Relaxed structures from a DFT study of As substituting for Si at the (113) twin boundary in C54 TiSi2

They can include metastable forms and reference structures, such as a clean host or a free molecule. Learned potentials proposed many of the starting structures, and made any amorphous part.

A periodic cell (AsSi95Ti48), relaxed in r2SCAN with the first 20 atoms held:
144
Lattice="9.5151 0 0 3.6002 7.5218 0 0 0 28.5201" pbc="T T T"
Si 4.846 6.03 0.62
Si 9.604 6.03 0.62
Si 2.332 2.714 0.798
Si 7.089 2.714 0.798
Si 7.17 7.119 0.988
Si 11.927 7.119 0.988
Ti 4.736 3.611 1.325
Ti 9.494 3.611 1.325
Ti 1.089 0.76 1.959
Ti 5.847 0.76 1.959
Si 5.851 3.106 26.731
Si 10.609 3.106 26.731
Si 4.641 5.986 26.879
Si 9.398 5.986 26.879
Ti 3.598 1.864 27.319
Ti 8.355 1.864 27.319
Si 1.187 0.91 28.019
Si 5.945 0.91 28.019
Ti 2.397 4.916 28.019
Ti 7.155 4.916 28.019
Si 2.347 4.867 2.132
Si 7.103 4.867 2.132
Si 3.523 1.893 2.762
Si 8.28 1.893 2.761
Si 4.791 5.922 3.014
Si 9.548 5.923 3.014
Si 5.926 3.072 3.509
Si 10.684 3.072 3.508
Ti 7.137 7.051 3.669
Ti 11.895 7.052 3.668
Ti 3.529 4.16 4.304
Ti 8.287 4.161 4.304
Si 1.123 0.718 4.494
Si 5.88 0.718 4.494
Si 5.926 5.317 5.126
Si 10.684 5.319 5.124
Si 3.571 1.811 5.269
Si 8.326 1.812 5.266
Si 3.594 6.427 5.84
Si 8.351 6.427 5.841
Ti 5.932 2.951 6.05
Ti 10.689 2.953 6.046
Ti 2.346 0.051 6.629
Ti 7.103 0.054 6.631
Si 3.534 4.114 6.847
Si 8.289 4.114 6.847
Si 4.7 1.2 7.425
Si 9.458 1.2 7.413
Si 5.977 5.212 7.621
Si 10.732 5.216 7.616
Si 2.396 2.313 8.169
Si 7.153 2.314 8.179
Ti 3.571 6.37 8.383
Ti 8.325 6.369 8.385
Ti 4.75 3.454 8.997
Ti 9.51 3.456 8.989
Si 2.321 0.002 9.174
Si 7.075 0.005 9.176
Si 2.348 4.623 9.796
Si 7.107 4.616 9.805
Si 4.779 1.085 9.941
Si 9.523 1.091 9.921
Si 4.798 5.715 10.514
Si 9.553 5.722 10.507
Ti 2.353 2.278 10.697
Ti 7.112 2.264 10.719
Ti 7.15 6.821 11.319
Ti 11.907 6.825 11.315
Si 4.732 3.458 11.572
Si 9.498 3.459 11.562
Si 1.192 0.465 12.018
Si 5.949 0.464 12.113
Si 2.487 4.418 12.438
Si 7.253 4.407 12.468
Si 3.679 1.529 12.617
Si 8.489 1.53 12.629
Ti 9.507 5.645 13.036
Ti 4.734 5.686 13.059
Ti 5.944 2.607 13.758
Ti 10.73 2.589 13.753
Si 7.192 6.588 13.755
Si 11.843 6.612 13.758
Si 3.667 1.515 14.88
Si 8.167 1.492 14.883
Si 10.767 4.819 15.039
Si 6.013 4.817 15.052
Si 5.938 0.339 15.205
As 1.202 0.403 15.288
Ti 3.615 3.916 15.604
Ti 8.376 3.907 15.579
Ti 7.262 6.769 16.22
Ti 12.064 6.759 16.225
Si 6.014 2.65 16.399
Si 10.79 2.705 16.416
Si 9.594 5.615 17.025
Si 4.85 5.576 17.085
Si 3.56 1.609 17.285
Si 8.317 1.601 17.281
Si 7.192 4.449 17.772
Si 2.441 4.465 17.796
Ti 1.223 0.47 17.941
Ti 5.98 0.461 17.927
Ti 4.833 3.357 18.58
Ti 9.587 3.356 18.576
Si 7.237 6.803 18.761
Si 11.993 6.808 18.762
Si 2.435 2.202 19.405
Si 7.192 2.197 19.395
Si 9.546 5.71 19.535
Si 4.786 5.703 19.564
Si 4.769 1.088 20.11
Si 9.522 1.093 20.117
Ti 2.425 4.569 20.326
Ti 7.186 4.565 20.318
Ti 6.014 7.467 20.903
Ti 10.77 7.466 20.901
Si 4.826 3.403 21.123
Si 9.582 3.407 21.12
Si 3.651 6.321 21.7
Si 8.415 6.319 21.691
Si 2.381 2.303 21.895
Si 7.137 2.303 21.891
Si 5.961 5.206 22.445
Si 10.715 5.207 22.447
Ti 4.786 1.149 22.656
Ti 9.544 1.151 22.659
Ti 3.602 4.067 23.263
Ti 8.359 4.066 23.262
Si 6.035 7.514 23.445
Si 10.792 7.515 23.446
Si 6.002 2.901 24.071
Si 10.76 2.902 24.072
Si 3.576 6.433 24.212
Si 8.332 6.434 24.208
Si 3.554 1.798 24.783
Si 8.311 1.798 24.784
Ti 6.003 5.25 24.979
Ti 10.76 5.25 24.98
Ti 1.202 0.697 25.587
Ti 5.96 0.697 25.587
Si 3.617 4.059 25.832
Si 8.374 4.059 25.831
Si 7.155 7.056 26.374
Si 11.913 7.057 26.375

A periodic cell (AsSi95Ti48), relaxed in r2SCAN with the first 20 atoms held:
144
Lattice="9.5151 0 0 3.6002 7.5218 0 0 0 28.5201" pbc="T T T"
Si 4.846 6.03 0.62
Si 9.604 6.03 0.62
Si 2.332 2.714 0.798
Si 7.089 2.714 0.798
Si 7.17 7.119 0.988
Si 11.927 7.119 0.988
Ti 4.736 3.611 1.325
Ti 9.494 3.611 1.325
Ti 1.089 0.76 1.959
Ti 5.847 0.76 1.959
Si 5.851 3.106 26.731
Si 10.609 3.106 26.731
Si 4.641 5.986 26.879
Si 9.398 5.986 26.879
Ti 3.598 1.864 27.319
Ti 8.355 1.864 27.319
Si 1.187 0.91 28.019
Si 5.945 0.91 28.019
Ti 2.397 4.916 28.019
Ti 7.155 4.916 28.019
Si 2.349 4.866 2.132
Si 7.106 4.866 2.132
Si 3.524 1.891 2.76
Si 8.282 1.89 2.757
Si 4.794 5.92 3.013
Si 9.551 5.921 3.013
Si 5.93 3.068 3.506
Si 10.689 3.069 3.505
Ti 7.141 7.048 3.668
Ti 11.899 7.049 3.668
Ti 3.535 4.155 4.302
Ti 8.293 4.155 4.301
Si 1.129 0.714 4.491
Si 5.885 0.713 4.493
Si 5.933 5.311 5.121
Si 10.689 5.313 5.122
Si 3.579 1.806 5.266
Si 8.331 1.806 5.261
Si 3.603 6.418 5.835
Si 8.36 6.419 5.837
Ti 5.94 2.944 6.045
Ti 10.7 2.947 6.043
Ti 2.355 0.044 6.624
Ti 7.112 0.042 6.626
Si 3.542 4.105 6.847
Si 8.303 4.103 6.844
Si 4.71 1.189 7.417
Si 9.471 1.187 7.393
Si 5.988 5.205 7.614
Si 10.745 5.203 7.616
Si 2.411 2.303 8.17
Si 7.168 2.3 8.165
Ti 3.578 6.362 8.379
Ti 8.341 6.358 8.38
Ti 4.768 3.435 8.987
Ti 9.523 3.44 8.99
Si 5.935 7.513 9.155
Si 10.679 7.51 9.173
Si 2.361 4.602 9.8
Si 7.131 4.608 9.793
Si 4.795 1.067 9.936
Si 9.515 1.069 9.885
Si 4.825 5.663 10.467
Si 9.569 5.707 10.504
Ti 2.37 2.248 10.715
Ti 7.117 2.253 10.695
Ti 7.153 6.821 11.322
Ti 11.923 6.816 11.324
Si 4.758 3.459 11.559
Si 9.486 3.451 11.564
Si 5.974 0.443 12.112
As 1.198 0.487 12.142
Si 7.267 4.41 12.446
Si 2.519 4.393 12.474
Si 3.795 1.541 12.626
Si 8.392 1.557 12.642
Ti 9.537 5.63 13.029
Ti 4.768 5.673 13.014
Ti 5.969 2.608 13.761
Ti 10.706 2.586 13.766
Si 7.234 6.57 13.776
Si 11.91 6.588 13.773
Si 3.492 1.48 14.88
Si 8.288 1.488 14.899
Si 5.994 4.83 15.054
Si 10.766 4.811 15.059
Si 5.945 0.412 15.267
Si 1.191 0.442 15.371
Ti 3.608 3.915 15.59
Ti 8.365 3.925 15.58
Ti 7.253 6.77 16.235
Ti 12.018 6.768 16.236
Si 5.999 2.669 16.395
Si 10.758 2.68 16.421
Si 4.826 5.632 17.037
Si 9.584 5.631 17.035
Si 3.56 1.608 17.281
Si 8.316 1.606 17.296
Si 2.424 4.463 17.783
Si 7.178 4.457 17.776
Ti 5.967 0.478 17.939
Ti 1.21 0.48 17.97
Ti 4.82 3.368 18.576
Ti 9.575 3.371 18.584
Si 7.224 6.812 18.768
Si 11.984 6.815 18.771
Si 2.426 2.216 19.399
Si 7.176 2.21 19.4
Si 4.775 5.713 19.544
Si 9.533 5.718 19.542
Si 4.754 1.1 20.114
Si 9.507 1.105 20.125
Ti 2.415 4.576 20.323
Ti 7.173 4.575 20.32
Ti 5.999 7.475 20.903
Ti 10.757 7.475 20.906
Si 4.813 3.413 21.12
Si 9.572 3.416 21.125
Si 3.645 6.327 21.696
Si 8.402 6.327 21.694
Si 2.371 2.311 21.893
Si 7.129 2.312 21.894
Si 5.95 5.212 22.445
Si 10.708 5.214 22.448
Ti 4.778 1.156 22.658
Ti 9.535 1.157 22.662
Ti 3.594 4.072 23.264
Ti 8.351 4.072 23.265
Si 6.028 7.519 23.446
Si 10.785 7.52 23.448
Si 5.995 2.906 24.072
Si 10.753 2.907 24.072
Si 3.57 6.438 24.21
Si 8.327 6.439 24.209
Si 3.548 1.801 24.784
Si 8.306 1.801 24.786
Ti 6 5.253 24.979
Ti 10.757 5.253 24.98
Ti 1.198 0.7 25.587
Ti 5.955 0.7 25.588
Si 3.614 4.061 25.832
Si 8.371 4.061 25.832
Si 7.153 7.058 26.375
Si 11.91 7.058 26.376

A periodic cell (AsSi95Ti48), relaxed in r2SCAN with the first 20 atoms held:
144
Lattice="9.5151 0 0 3.6002 7.5218 0 0 0 28.5201" pbc="T T T"
Si 4.846 6.03 0.62
Si 9.604 6.03 0.62
Si 2.332 2.714 0.798
Si 7.089 2.714 0.798
Si 7.17 7.119 0.988
Si 11.927 7.119 0.988
Ti 4.736 3.611 1.325
Ti 9.494 3.611 1.325
Ti 1.089 0.76 1.959
Ti 5.847 0.76 1.959
Si 5.851 3.106 26.731
Si 10.609 3.106 26.731
Si 4.641 5.986 26.879
Si 9.398 5.986 26.879
Ti 3.598 1.864 27.319
Ti 8.355 1.864 27.319
Si 1.187 0.91 28.019
Si 5.945 0.91 28.019
Ti 2.397 4.916 28.019
Ti 7.155 4.916 28.019
Si 2.349 4.866 2.132
Si 7.106 4.866 2.132
Si 3.524 1.89 2.76
Si 8.282 1.891 2.761
Si 4.795 5.92 3.014
Si 9.55 5.921 3.012
Si 5.93 3.068 3.507
Si 10.688 3.067 3.506
Ti 7.142 7.048 3.669
Ti 11.9 7.048 3.669
Ti 3.535 4.155 4.302
Ti 8.292 4.156 4.302
Si 1.129 0.712 4.494
Si 5.886 0.713 4.494
Si 5.931 5.312 5.124
Si 10.691 5.31 5.116
Si 3.578 1.804 5.266
Si 8.337 1.806 5.265
Si 3.601 6.419 5.839
Si 8.36 6.421 5.838
Ti 5.94 2.945 6.048
Ti 10.698 2.944 6.046
Ti 2.354 0.044 6.63
Ti 7.113 0.047 6.628
Si 3.542 4.103 6.845
Si 8.298 4.105 6.845
Si 4.711 1.19 7.419
Si 9.466 1.191 7.421
Si 5.989 5.205 7.618
Si 10.73 5.21 7.599
Si 2.413 2.294 8.169
Si 7.168 2.301 8.171
Ti 3.586 6.362 8.381
Ti 8.342 6.359 8.384
Ti 4.764 3.442 8.988
Ti 9.524 3.439 8.986
Si 5.937 7.517 9.177
Si 10.694 7.512 9.177
Si 2.353 4.596 9.715
Si 7.122 4.606 9.798
Si 4.802 1.068 9.935
Si 9.551 1.066 9.943
Si 4.829 5.708 10.505
Si 9.569 5.706 10.503
Ti 7.128 2.247 10.707
Ti 2.367 2.27 10.711
Ti 7.164 6.808 11.32
Ti 11.922 6.79 11.337
Si 4.816 3.427 11.538
Si 9.431 3.43 11.547
Si 5.969 0.444 12.113
Si 1.218 0.469 12.116
As 2.547 4.398 12.517
Si 7.261 4.411 12.471
Si 3.751 1.498 12.604
Si 8.465 1.51 12.625
Ti 9.549 5.625 13.027
Ti 4.755 5.652 13.037
Ti 5.962 2.597 13.76
Ti 10.706 2.63 13.758
Si 7.194 6.59 13.763
Si 11.919 6.72 13.801
Si 3.514 1.501 14.87
Si 8.254 1.517 14.89
Si 5.997 4.823 15.056
Si 10.751 4.852 15.108
Si 1.201 0.415 15.258
Si 5.932 0.407 15.266
Ti 3.607 3.917 15.598
Ti 8.362 3.931 15.588
Ti 7.253 6.776 16.226
Ti 12.022 6.783 16.248
Si 6.002 2.669 16.399
Si 10.759 2.669 16.396
Si 4.826 5.634 17.032
Si 9.567 5.641 17.048
Si 3.552 1.614 17.273
Si 8.312 1.615 17.288
Si 2.423 4.46 17.783
Si 7.174 4.463 17.778
Ti 1.206 0.481 17.936
Ti 5.965 0.484 17.941
Ti 4.817 3.37 18.574
Ti 9.576 3.371 18.577
Si 7.22 6.816 18.762
Si 11.977 6.816 18.772
Si 2.423 2.209 19.394
Si 7.177 2.213 19.397
Si 4.775 5.717 19.54
Si 9.534 5.717 19.547
Si 4.751 1.102 20.113
Si 9.512 1.102 20.114
Ti 2.414 4.575 20.32
Ti 7.173 4.578 20.319
Ti 6 7.475 20.901
Ti 10.757 7.477 20.904
Si 4.814 3.414 21.118
Si 9.571 3.414 21.12
Si 3.645 6.327 21.693
Si 8.401 6.328 21.694
Si 2.37 2.312 21.89
Si 7.128 2.313 21.892
Si 5.95 5.213 22.445
Si 10.707 5.213 22.445
Ti 4.778 1.158 22.656
Ti 9.535 1.157 22.657
Ti 3.594 4.072 23.262
Ti 8.351 4.072 23.263
Si 6.027 7.52 23.445
Si 10.785 7.52 23.446
Si 5.996 2.906 24.072
Si 10.754 2.905 24.071
Si 3.57 6.439 24.208
Si 8.328 6.439 24.209
Si 3.548 1.802 24.783
Si 8.306 1.802 24.784
Ti 5.999 5.254 24.978
Ti 10.757 5.253 24.978
Ti 1.198 0.7 25.587
Ti 5.955 0.7 25.587
Si 3.614 4.061 25.831
Si 8.371 4.061 25.831
Si 7.153 7.058 26.375
Si 11.911 7.058 26.375

A periodic cell (AsSi95Ti48), relaxed in r2SCAN with the first 20 atoms held:
144
Lattice="9.5151 0 0 3.6002 7.5218 0 0 0 28.5201" pbc="T T T"
Si 4.846 6.03 0.62
Si 9.604 6.03 0.62
Si 2.332 2.714 0.798
Si 7.089 2.714 0.798
Si 7.17 7.119 0.988
Si 11.927 7.119 0.988
Ti 4.736 3.611 1.325
Ti 9.494 3.611 1.325
Ti 1.089 0.76 1.959
Ti 5.847 0.76 1.959
Si 5.851 3.106 26.731
Si 10.609 3.106 26.731
Si 4.641 5.986 26.879
Si 9.398 5.986 26.879
Ti 3.598 1.864 27.319
Ti 8.355 1.864 27.319
Si 1.187 0.91 28.019
Si 5.945 0.91 28.019
Ti 2.397 4.916 28.019
Ti 7.155 4.916 28.019
Si 2.349 4.866 2.133
Si 7.107 4.867 2.133
Si 3.524 1.892 2.762
Si 8.282 1.892 2.76
Si 4.794 5.921 3.014
Si 9.553 5.921 3.015
Si 5.93 3.071 3.508
Si 10.687 3.071 3.509
Ti 7.142 7.05 3.67
Ti 11.9 7.05 3.669
Ti 3.534 4.158 4.305
Ti 8.292 4.159 4.306
Si 1.13 0.716 4.495
Si 5.886 0.717 4.494
Si 5.932 5.315 5.123
Si 10.689 5.315 5.126
Si 3.579 1.809 5.269
Si 8.333 1.809 5.264
Si 3.603 6.423 5.838
Si 8.358 6.426 5.841
Ti 5.941 2.95 6.05
Ti 10.7 2.948 6.05
Ti 2.354 0.051 6.633
Ti 7.111 0.05 6.629
Si 3.541 4.109 6.849
Si 8.304 4.111 6.851
Si 4.709 1.201 7.423
Si 9.464 1.195 7.407
Si 5.985 5.21 7.614
Si 10.744 5.208 7.623
Si 2.409 2.311 8.181
Si 7.163 2.318 8.177
Ti 3.584 6.365 8.38
Ti 8.339 6.368 8.383
Ti 9.517 3.44 9.013
Ti 4.764 3.452 8.995
Si 2.343 0.001 9.179
Si 7.105 0.018 9.167
Si 2.372 4.624 9.789
Si 7.09 4.63 9.787
Si 9.563 1.018 9.901
Si 4.795 1.082 9.942
Si 4.81 5.72 10.52
Si 9.58 5.791 10.494
Ti 2.344 2.28 10.723
Ti 7.129 2.274 10.715
Ti 7.166 6.818 11.327
Ti 11.913 6.801 11.328
As 9.482 3.432 11.586
Si 4.751 3.461 11.562
Si 1.201 0.462 12.12
Si 5.951 0.468 12.119
Si 7.181 4.448 12.481
Si 8.426 1.449 12.639
Si 3.715 1.532 12.619
Si 2.604 4.394 12.573
Ti 9.522 5.639 13.02
Ti 4.773 5.668 13.065
Ti 5.968 2.597 13.758
Ti 10.708 2.598 13.761
Si 7.196 6.618 13.771
Si 11.939 6.595 13.773
Si 3.499 1.494 14.883
Si 8.278 1.503 14.895
Si 6.022 4.811 15.061
Si 10.754 4.817 15.058
Si 1.185 0.394 15.25
Si 5.948 0.41 15.271
Ti 3.607 3.924 15.566
Ti 8.371 3.918 15.6
Ti 7.256 6.769 16.228
Ti 12.013 6.768 16.231
Si 6.002 2.662 16.397
Si 10.758 2.659 16.395
Si 4.822 5.629 17.028
Si 9.583 5.632 17.035
Si 3.556 1.606 17.278
Si 8.312 1.601 17.29
Si 2.421 4.453 17.77
Si 7.177 4.456 17.779
Ti 1.209 0.474 17.934
Ti 5.965 0.476 17.94
Ti 4.818 3.365 18.572
Ti 9.577 3.366 18.572
Si 7.223 6.81 18.763
Si 11.98 6.808 18.763
Si 2.422 2.206 19.392
Si 7.177 2.208 19.396
Si 4.776 5.714 19.535
Si 9.533 5.713 19.539
Si 4.752 1.099 20.112
Si 9.511 1.097 20.11
Ti 2.415 4.572 20.314
Ti 7.172 4.573 20.317
Ti 6 7.472 20.9
Ti 10.758 7.472 20.9
Si 4.814 3.412 21.116
Si 9.571 3.411 21.116
Si 3.646 6.323 21.69
Si 8.403 6.324 21.691
Si 2.371 2.309 21.888
Si 7.128 2.309 21.89
Si 5.95 5.211 22.443
Si 10.708 5.21 22.442
Ti 4.777 1.154 22.655
Ti 9.535 1.154 22.654
Ti 3.594 4.07 23.26
Ti 8.352 4.07 23.26
Si 6.027 7.518 23.444
Si 10.785 7.517 23.443
Si 5.996 2.904 24.07
Si 10.753 2.904 24.069
Si 3.57 6.437 24.207
Si 8.327 6.437 24.207
Si 3.548 1.8 24.782
Si 8.306 1.8 24.782
Ti 5.999 5.252 24.977
Ti 10.756 5.252 24.976
Ti 1.198 0.699 25.586
Ti 5.955 0.699 25.586
Si 3.614 4.06 25.83
Si 8.372 4.06 25.83
Si 7.153 7.057 26.373
Si 11.911 7.057 26.373

A periodic cell (AsSi95Ti48), relaxed in r2SCAN with the first 20 atoms held:
144
Lattice="9.5151 0 0 3.6002 7.5218 0 0 0 28.5201" pbc="T T T"
Si 4.846 6.03 0.62
Si 9.604 6.03 0.62
Si 2.332 2.714 0.798
Si 7.089 2.714 0.798
Si 7.17 7.119 0.988
Si 11.927 7.119 0.988
Ti 4.736 3.611 1.325
Ti 9.494 3.611 1.325
Ti 1.089 0.76 1.959
Ti 5.847 0.76 1.959
Si 5.851 3.106 26.731
Si 10.609 3.106 26.731
Si 4.641 5.986 26.879
Si 9.398 5.986 26.879
Ti 3.598 1.864 27.319
Ti 8.355 1.864 27.319
Si 1.187 0.91 28.019
Si 5.945 0.91 28.019
Ti 2.397 4.916 28.019
Ti 7.155 4.916 28.019
Si 2.346 4.867 2.133
Si 7.104 4.867 2.133
Si 3.523 1.895 2.763
Si 8.28 1.895 2.763
Si 4.791 5.923 3.015
Si 9.548 5.924 3.015
Si 5.925 3.074 3.51
Si 10.683 3.074 3.509
Ti 7.137 7.053 3.669
Ti 11.894 7.053 3.669
Ti 3.528 4.163 4.306
Ti 8.286 4.163 4.306
Si 1.123 0.72 4.495
Si 5.88 0.72 4.495
Si 5.925 5.322 5.127
Si 10.682 5.322 5.127
Si 3.569 1.814 5.27
Si 8.326 1.815 5.269
Si 3.592 6.431 5.843
Si 8.35 6.432 5.843
Ti 5.93 2.956 6.05
Ti 10.688 2.956 6.049
Ti 2.344 0.057 6.633
Ti 7.101 0.058 6.633
Si 3.531 4.118 6.85
Si 8.288 4.119 6.85
Si 4.698 1.206 7.427
Si 9.456 1.206 7.422
Si 5.974 5.219 7.622
Si 10.73 5.22 7.62
Si 2.394 2.319 8.175
Si 7.152 2.321 8.178
Ti 3.567 6.376 8.387
Ti 8.324 6.375 8.388
Ti 4.749 3.461 8.997
Ti 9.508 3.46 8.993
Si 2.319 0.01 9.178
Si 7.073 0.013 9.178
Si 2.346 4.626 9.799
Si 7.105 4.626 9.806
Si 4.777 1.092 9.943
Si 9.531 1.093 9.937
Si 4.795 5.729 10.518
Si 9.553 5.73 10.514
Ti 2.347 2.28 10.709
Ti 7.103 2.274 10.714
Ti 7.15 6.834 11.324
Ti 11.903 6.83 11.317
Si 4.727 3.471 11.568
Si 9.492 3.468 11.563
Si 1.195 0.467 12.089
Si 5.949 0.476 12.13
Si 7.253 4.429 12.44
Si 2.485 4.425 12.454
Si 3.698 1.547 12.617
Si 8.468 1.541 12.611
Ti 9.51 5.66 13.049
Ti 4.744 5.67 13.059
Ti 5.951 2.637 13.749
Ti 10.712 2.58 13.746
Si 11.895 6.657 13.748
Si 7.162 6.615 13.759
Si 3.511 1.479 14.881
Si 8.288 1.498 14.877
Si 10.855 4.777 14.968
Si 5.935 0.429 15.134
Si 6.037 4.822 15.056
Si 1.191 0.382 15.257
Ti 3.642 3.887 15.613
Ti 8.392 3.904 15.616
Ti 7.302 6.749 16.229
Ti 12.034 6.742 16.217
Si 1.288 2.629 16.394
Si 6.014 2.64 16.382
Si 4.849 5.627 17.018
As 9.63 5.623 16.993
Si 3.569 1.584 17.279
Si 8.328 1.588 17.276
Si 2.491 4.416 17.794
Si 7.129 4.415 17.786
Ti 1.228 0.46 17.936
Ti 5.985 0.455 17.916
Ti 4.837 3.343 18.569
Ti 9.592 3.368 18.559
Si 7.226 6.795 18.771
Si 12.035 6.796 18.773
Si 2.44 2.191 19.398
Si 7.197 2.189 19.395
Si 4.791 5.699 19.536
Si 9.532 5.69 19.614
Si 4.767 1.083 20.106
Si 9.53 1.089 20.11
Ti 2.425 4.563 20.316
Ti 7.188 4.561 20.322
Ti 6.014 7.462 20.902
Ti 10.775 7.465 20.898
Si 4.827 3.399 21.116
Si 9.588 3.39 21.117
Si 3.659 6.315 21.691
Si 8.398 6.321 21.714
Si 2.381 2.301 21.891
Si 7.135 2.301 21.891
Si 5.958 5.202 22.445
Si 10.718 5.202 22.443
Ti 9.544 1.147 22.653
Ti 4.786 1.15 22.656
Ti 3.603 4.064 23.26
Ti 8.361 4.063 23.261
Si 6.035 7.511 23.447
Si 10.792 7.512 23.444
Si 6.004 2.9 24.073
Si 10.762 2.898 24.072
Si 3.575 6.432 24.207
Si 8.334 6.429 24.217
Si 3.554 1.797 24.782
Si 8.312 1.796 24.781
Ti 6.003 5.249 24.979
Ti 10.76 5.248 24.978
Ti 1.202 0.696 25.587
Ti 5.96 0.696 25.586
Si 3.617 4.058 25.83
Si 8.375 4.057 25.83
Si 7.154 7.056 26.378
Si 11.913 7.056 26.373

A periodic cell (AsSi95Ti48), relaxed in r2SCAN with the first 20 atoms held:
144
Lattice="9.5151 0 0 3.6002 7.5218 0 0 0 28.5201" pbc="T T T"
Si 4.846 6.03 0.62
Si 9.604 6.03 0.62
Si 2.332 2.714 0.798
Si 7.089 2.714 0.798
Si 7.17 7.119 0.988
Si 11.927 7.119 0.988
Ti 4.736 3.611 1.325
Ti 9.494 3.611 1.325
Ti 1.089 0.76 1.959
Ti 5.847 0.76 1.959
Si 5.851 3.106 26.731
Si 10.609 3.106 26.731
Si 4.641 5.986 26.879
Si 9.398 5.986 26.879
Ti 3.598 1.864 27.319
Ti 8.355 1.864 27.319
Si 1.187 0.91 28.019
Si 5.945 0.91 28.019
Ti 2.397 4.916 28.019
Ti 7.155 4.916 28.019
Si 2.345 4.867 2.133
Si 7.103 4.867 2.133
Si 3.522 1.894 2.762
Si 8.28 1.894 2.762
Si 4.789 5.923 3.015
Si 9.547 5.923 3.015
Si 5.924 3.073 3.509
Si 10.682 3.073 3.51
Ti 7.135 7.052 3.669
Ti 11.893 7.052 3.669
Ti 3.527 4.161 4.306
Ti 8.284 4.161 4.306
Si 1.12 0.718 4.495
Si 5.878 0.718 4.495
Si 5.923 5.32 5.127
Si 10.681 5.319 5.126
Si 3.567 1.812 5.269
Si 8.324 1.812 5.269
Si 3.59 6.429 5.843
Si 8.348 6.429 5.842
Ti 5.927 2.953 6.049
Ti 10.685 2.953 6.05
Ti 2.341 0.054 6.633
Ti 7.099 0.054 6.632
Si 3.527 4.115 6.849
Si 8.284 4.115 6.849
Si 4.695 1.203 7.424
Si 9.453 1.202 7.423
Si 5.969 5.216 7.621
Si 10.727 5.217 7.62
Si 2.392 2.316 8.176
Si 7.148 2.316 8.176
Ti 3.563 6.371 8.388
Ti 8.319 6.372 8.385
Ti 4.745 3.457 8.996
Ti 9.504 3.456 8.992
Si 2.311 0.007 9.177
Si 7.071 0.007 9.177
Si 2.342 4.622 9.802
Si 7.099 4.621 9.802
Si 4.77 1.09 9.94
Si 9.527 1.088 9.938
Si 4.79 5.723 10.519
Si 9.546 5.726 10.511
Ti 2.341 2.271 10.711
Ti 7.099 2.272 10.712
Ti 7.142 6.827 11.315
Ti 11.9 6.828 11.321
Si 4.723 3.462 11.569
Si 9.482 3.465 11.562
Si 1.186 0.467 12.104
Si 5.945 0.468 12.103
Si 2.473 4.427 12.439
Si 7.234 4.419 12.453
Si 3.695 1.533 12.617
Si 8.461 1.539 12.615
Ti 9.485 5.66 13.045
Ti 4.727 5.665 13.063
Ti 10.71 2.605 13.74
Si 7.127 6.635 13.743
Ti 5.946 2.602 13.756
Si 11.873 6.627 13.759
Si 3.52 1.508 14.882
Si 8.263 1.477 14.877
Si 6.04 4.804 15.027
Si 10.767 4.82 15.023
Si 1.195 0.352 15.206
Si 5.931 0.387 15.234
Ti 3.617 3.921 15.628
Ti 8.383 3.889 15.597
Ti 12.048 6.747 16.23
Ti 7.273 6.757 16.205
Si 10.721 2.587 16.338
Si 6.012 2.648 16.394
Si 9.566 5.643 16.989
Si 4.915 5.66 16.997
Si 3.564 1.575 17.283
Si 8.31 1.607 17.267
Si 7.193 4.441 17.775
As 2.435 4.458 17.797
Ti 1.217 0.476 17.932
Ti 5.988 0.463 17.932
Ti 4.819 3.365 18.565
Ti 9.605 3.362 18.557
Si 7.244 6.798 18.756
Si 12.014 6.877 18.778
Si 2.451 2.143 19.44
Si 7.191 2.199 19.395
Si 4.808 5.722 19.535
Si 9.524 5.72 19.533
Si 4.779 1.087 20.111
Si 9.541 1.108 20.125
Ti 2.433 4.562 20.316
Ti 7.19 4.566 20.317
Ti 6.023 7.462 20.908
Ti 10.775 7.464 20.902
Si 4.833 3.405 21.112
Si 9.587 3.413 21.11
Si 3.667 6.318 21.693
Si 8.422 6.315 21.696
Si 2.382 2.297 21.913
Si 7.142 2.304 21.89
Si 5.966 5.204 22.444
Si 10.723 5.205 22.445
Ti 4.791 1.149 22.655
Ti 9.546 1.151 22.66
Ti 3.609 4.065 23.26
Ti 8.365 4.064 23.259
Si 10.796 7.514 23.446
Si 6.039 7.511 23.45
Si 6.007 2.9 24.07
Si 10.761 2.901 24.077
Si 3.578 6.432 24.209
Si 8.335 6.431 24.21
Si 3.558 1.797 24.783
Si 8.313 1.798 24.783
Ti 6.004 5.248 24.979
Ti 10.762 5.25 24.978
Ti 1.204 0.697 25.587
Ti 5.962 0.696 25.587
Si 3.618 4.059 25.83
Si 8.375 4.059 25.83
Si 7.156 7.056 26.375
Si 11.915 7.057 26.374
